Relaxed structures from a DFT study of the asymmetric 27.8° grain boundary (2 -8 7)/(-10 4 1) (Σ13) in fluorite PtAl2

They can include metastable forms and reference structures, such as a clean host or a free molecule. Learned potentials proposed many of the starting structures, and made any amorphous part.

A form of the boundary (230 Al and 115 Pt atoms), relaxed in r2SCAN:
345
Lattice="11.0483 0 -0.0024 -4.735 17.0722 -0.0107 -0.9556 4.792 31.1891" pbc="T T T"
Al 1.979 12.804 0.084
Al 6.703 0.843 0.218
Pt 1.961 15.359 0.229
Al 4.336 9.342 0.257
Al 6.722 5.962 0.447
Pt 4.354 11.898 0.426
Al 4.327 14.45 0.535
Al 9.026 2.527 0.743
Pt 6.719 8.495 0.663
Pt 9.078 5.072 0.893
Al 6.725 11.03 0.859
Al -1.957 7.647 1.118
Al -4.295 16.167 1.087
Pt 0.369 1.668 1.162
Al 0.39 4.229 1.334
Al -1.948 12.736 1.411
Al 2.761 0.782 1.555
Pt -1.946 15.294 1.566
Al 0.4 9.289 1.65
Pt 0.404 11.846 1.847
Al 2.748 5.893 1.861
Al 0.413 14.41 2.047
Al 5.099 2.465 2.075
Pt 2.769 8.419 2.07
Pt 5.118 5.029 2.182
Al 2.78 10.983 2.225
Al 5.163 7.593 2.468
Pt 7.427 1.556 2.555
Al 7.464 4.113 2.622
Al 2.732 16.041 2.559
Al 9.786 0.673 2.82
Al 5.135 12.654 2.753
Pt 5.155 15.193 2.792
Al 7.532 9.192 3.014
Al -1.226 5.792 3.236
Pt 7.519 11.773 3.17
Al -3.507 14.291 3.336
Al 1.218 2.436 3.429
Pt -1.123 8.334 3.478
Al -1.169 10.88 3.624
Pt 1.164 4.997 3.681
Pt 3.571 1.465 3.853
Al 3.522 4.023 3.915
Al 1.251 7.524 3.907
Al -1.211 15.966 3.928
Al 1.196 12.592 4.168
Al 3.541 9.161 4.329
Pt 1.185 15.13 4.419
Al 1.189 17.694 4.392
Al 5.882 5.724 4.476
Pt 3.589 11.714 4.556
Al 3.642 14.361 4.733
Al 8.215 2.295 4.851
Pt 8.193 4.81 4.947
Pt 5.934 8.307 4.86
Al 5.984 10.84 4.879
Al 6.072 16.034 4.909
Pt 10.618 1.471 5.056
Al 8.302 7.349 5.176
Al -0.461 4.004 5.375
Al -2.869 12.415 5.555
Al -2.766 17.679 5.566
Al -0.206 8.887 5.848
Pt -2.831 14.976 5.811
Pt -0.484 11.533 5.906
Al -0.512 14.044 5.959
Al 1.788 5.794 6.064
Al 4.288 2.107 6.217
Pt 4.167 4.662 6.153
Al 1.878 10.874 6.211
Al 4.421 7.051 6.366
Al 6.473 3.937 6.582
Pt 2.237 8.344 6.555
Al 4.213 17.306 6.577
Al 4.449 12.633 6.691
Al 1.348 16.049 6.734
Pt 6.695 1.413 6.834
Al 4.419 9.775 6.883
Pt 5.178 14.988 6.995
Al -2.209 10.18 7.123
Al 8.808 5.219 7.342
Pt 6.482 11.175 7.397
Al 0.167 2.083 7.461
Al 6.71 8.388 7.474
Al 2.469 3.697 7.637
Pt -1.836 7.745 7.554
Pt 0.103 4.618 7.729
Al -3.78 16.271 7.706
Pt 2.564 1.244 8
Al -3.579 13.511 7.99
Pt 2.062 12.331 8.293
Al 3.187 14.629 8.349
Al 8.473 2.273 8.419
Al 0.584 7.324 8.37
Al -1.191 15.864 8.418
Pt 5.661 6.228 8.546
Al 2.361 9.938 8.772
Al 3.414 7.466 8.884
Pt 5.213 17.372 8.899
Al 0.285 18.395 8.87
Pt -2.24 11.497 9.156
Al 6.588 4.064 9.338
Al 4.337 12.125 9.307
Pt 1.207 15.995 9.29
Pt 2.033 5.344 9.515
Al 8.096 6.54 9.525
Pt 4.915 9.724 9.494
Al 5.72 14.989 9.584
Al -1.386 9.061 9.726
Al 0.194 11.398 9.86
Pt 9.028 4.149 9.974
Al -3.525 17.456 9.986
Pt -2.875 14.953 10.139
Al 2.722 2.797 10.165
Al 4.296 5.201 10.45
Al 1.769 13.739 10.395
Al 5.816 7.669 10.641
Pt 1.004 8.919 10.557
Al 3.479 16.336 10.559
Al 7.227 10.271 10.651
Al 9.821 1.807 10.895
Pt 5.122 2.857 10.953
Al 0.315 4.239 11.048
Pt 4.198 13.852 11.148
Al -2.079 12.81 11.213
Al -0.499 15.199 11.195
Al 1.899 6.752 11.541
Pt 8.163 8.01 11.516
Al 3.449 9.113 11.531
Al 1.103 17.545 11.481
Pt 1.114 1.886 11.886
Al 7.51 3.134 11.855
Al 5.004 11.531 11.887
Al 9.005 5.607 12.126
Pt 0.256 12.807 12.055
Al 6.585 14.056 12.1
Pt 4.28 6.789 12.439
Al -0.523 8.055 12.446
Al -2.83 16.483 12.411
Al 1.06 10.456 12.646
Pt 3.422 17.839 12.56
Al -1.219 19.021 12.747
Pt 7.355 11.714 12.796
Al 5.084 4.42 13.034
Al 2.662 12.927 12.979
Pt 0.294 5.734 13.167
Al 4.214 15.442 13.187
Al 6.67 6.924 13.301
Pt -0.461 16.668 13.326
Al 5.797 17.92 13.541
Al 8.197 9.441 13.596
Pt 3.443 10.591 13.62
Al -1.31 11.842 13.817
Al 1.095 3.413 13.863
Pt 7.46 4.608 13.944
Al 0.29 14.357 14.04
Pt 6.6 15.573 14.146
Al 2.674 5.803 14.155
Al 1.886 16.822 14.315
Al 4.249 8.332 14.419
Pt -0.474 9.536 14.526
Al 8.2 2.266 14.619
Al 5.817 10.766 14.612
Pt 3.486 3.47 14.8
Al 7.402 13.244 14.848
Al 9.789 4.749 14.942
Pt 2.663 14.477 14.994
Al -2.073 15.736 15.118
Al 0.318 7.222 15.233
Pt 6.629 8.438 15.339
Al -0.507 18.172 15.426
Al 1.897 9.71 15.471
Pt 5.832 19.458 15.583
Al 5.865 3.692 15.75
Al 3.461 12.155 15.705
Pt -1.271 13.426 15.837
Al 5.039 14.642 15.943
Al 7.43 6.129 16.058
Pt 2.695 7.387 16.182
Al -4.432 17.115 16.234
Al -2.044 8.621 16.328
Pt 1.872 18.394 16.376
Al -0.459 11.098 16.564
Pt 5.831 12.329 16.65
Al -2.842 19.599 16.557
Al 1.109 13.532 16.757
Al 3.471 5.043 16.861
Pt -1.242 6.291 17.03
Al 2.684 16.061 17.021
Al 5.068 7.507 17.136
Pt -2.103 17.256 17.232
Al 4.263 18.452 17.313
Al 6.667 10.022 17.359
Al -0.44 3.944 17.635
Pt 1.914 11.273 17.556
Al -2.839 12.423 17.58
Pt 5.818 5.196 17.85
Al -1.313 14.94 17.875
Al 1.144 6.422 17.989
Pt 5.063 16.13 18.009
Al 0.274 17.444 18.142
Al 2.695 8.937 18.197
Al 6.576 2.843 18.429
Pt -1.998 10.15 18.38
Al 4.298 11.408 18.53
Pt 1.935 4.025 18.616
Al 5.881 13.809 18.73
Pt 1.078 15.075 18.737
Al 8.187 5.381 18.765
Al -3.647 16.258 19.05
Al -1.227 7.808 19.076
Pt 5.101 9.057 19.121
Al 0.354 10.333 19.289
Al -2.153 18.73 19.321
Pt 4.244 19.978 19.29
Al 1.909 12.751 19.646
Al 3.459 15.112 19.635
Al 4.255 4.319 19.695
Pt -2.805 13.854 19.66
Al 5.856 6.666 19.981
Pt 1.159 8.012 20.028
Al 7.436 9.054 19.963
Al 5.043 17.625 20.128
Pt 0.236 19.007 20.223
Al -4.463 20.057 20.281
Al -1.869 11.593 20.525
Al -0.459 14.196 20.536
Al 1.879 5.528 20.617
Pt 4.353 12.945 20.619
Al 1.062 16.663 20.726
Al 3.589 8.125 20.781
Pt 8.233 6.911 21.037
Al 2.636 19.067 21.011
Al 8.882 4.409 21.19
Pt -3.67 17.715 21.202
Al 5.163 10.466 21.316
Al 6.744 12.803 21.45
Al -0.362 6.875 21.592
Pt 0.442 12.14 21.682
Al -2.738 15.325 21.651
Pt 3.325 16.521 21.661
Al -1.23 17.8 21.838
Pt 4.151 5.869 21.886
Al 1.021 9.739 21.869
Pt 7.597 10.367 22.02
Al 5.072 3.469 22.306
Pt 0.145 4.492 22.277
Al 1.944 14.398 22.292
Al 2.997 11.926 22.404
Pt -0.303 15.636 22.63
Al 6.549 6 22.758
Al 2.171 7.235 22.827
Al 4.773 14.541 22.806
Al -3.116 19.591 22.757
Pt 3.296 9.533 22.883
Al 8.937 8.353 23.186
Pt 2.794 20.62 23.176
Pt 5.254 17.246 23.447
Al 9.138 5.593 23.47
Al 2.889 18.168 23.539
Pt 7.193 14.119 23.622
Al -1.352 13.476 23.702
Al 5.19 19.781 23.715
Pt -1.124 10.689 23.779
Al -3.45 16.645 23.834
Al 7.566 11.684 24.053
Pt 0.18 6.877 24.181
Al 0.939 12.089 24.293
Pt -1.337 20.452 24.342
Al 4.01 5.815 24.442
Al 0.909 9.231 24.485
Al 1.145 4.559 24.599
Pt 3.121 13.52 24.621
Al -1.115 17.927 24.594
Al 0.937 14.813 24.81
Al 3.48 10.99 24.965
Pt 1.191 17.202 25.023
Al 1.07 19.757 24.959
Al 3.57 16.07 25.112
Al 5.87 7.82 25.217
Pt 5.842 10.332 25.27
Al 5.563 12.977 25.328
Pt 8.189 6.888 25.365
Al 8.123 4.185 25.61
Al 8.227 9.449 25.621
Al 5.819 17.86 25.801
Al -2.944 14.516 26
Pt -5.26 20.393 26.12
Pt -2.835 17.055 26.229
Al -0.714 5.83 26.267
Al -0.626 11.025 26.297
Pt -0.577 13.557 26.316
Al -2.857 19.569 26.325
Al 1.716 7.504 26.443
Pt 1.769 10.15 26.62
Al -0.524 16.14 26.7
Al 4.169 4.17 26.784
Pt 4.173 6.734 26.757
Al 1.816 12.704 26.847
Al 4.162 9.272 27.008
Al 6.569 5.899 27.248
Al 4.107 14.34 27.269
Al 1.836 17.842 27.261
Pt 1.787 20.399 27.323
Pt 4.194 16.867 27.495
Al 6.527 10.984 27.552
Pt 6.481 13.53 27.698
Al 4.14 19.429 27.747
Al 8.864 7.573 27.84
Al 6.584 16.072 27.94
Pt -2.162 10.091 28.006
Al -2.174 12.673 28.163
Pt 0.203 6.671 28.384
Al 0.222 9.21 28.423
Al -4.428 21.191 28.356
Al 2.626 5.823 28.617
Al -2.106 17.751 28.554
Pt -2.07 20.308 28.621
Al 0.195 14.271 28.708
Al 2.577 10.882 28.951
Pt 0.239 16.835 28.994
Al 4.945 7.454 29.129
Pt 2.589 13.445 29.106
Al 0.259 19.399 29.101
Pt 4.954 10.019 29.329
Al 2.61 15.971 29.315
Al 4.957 12.575 29.526
Pt 7.303 6.57 29.61
Al 2.597 21.082 29.621
Al 7.306 9.128 29.765
Al 4.968 17.635 29.842
Pt 4.988 20.196 30.014
Al 9.652 5.697 30.089
Al 7.314 14.217 30.058
Al -1.368 10.834 30.317
Pt -3.72 16.792 30.283
Al -3.668 19.337 30.433
Pt -1.361 13.369 30.513
Al 1.031 7.414 30.641
Al -1.364 15.902 30.729
Pt 1.003 9.966 30.751
Pt 3.397 6.505 30.948
Al 1.022 12.522 30.919
Al -1.345 21.022 30.958
Al 3.378 9.061 31.092
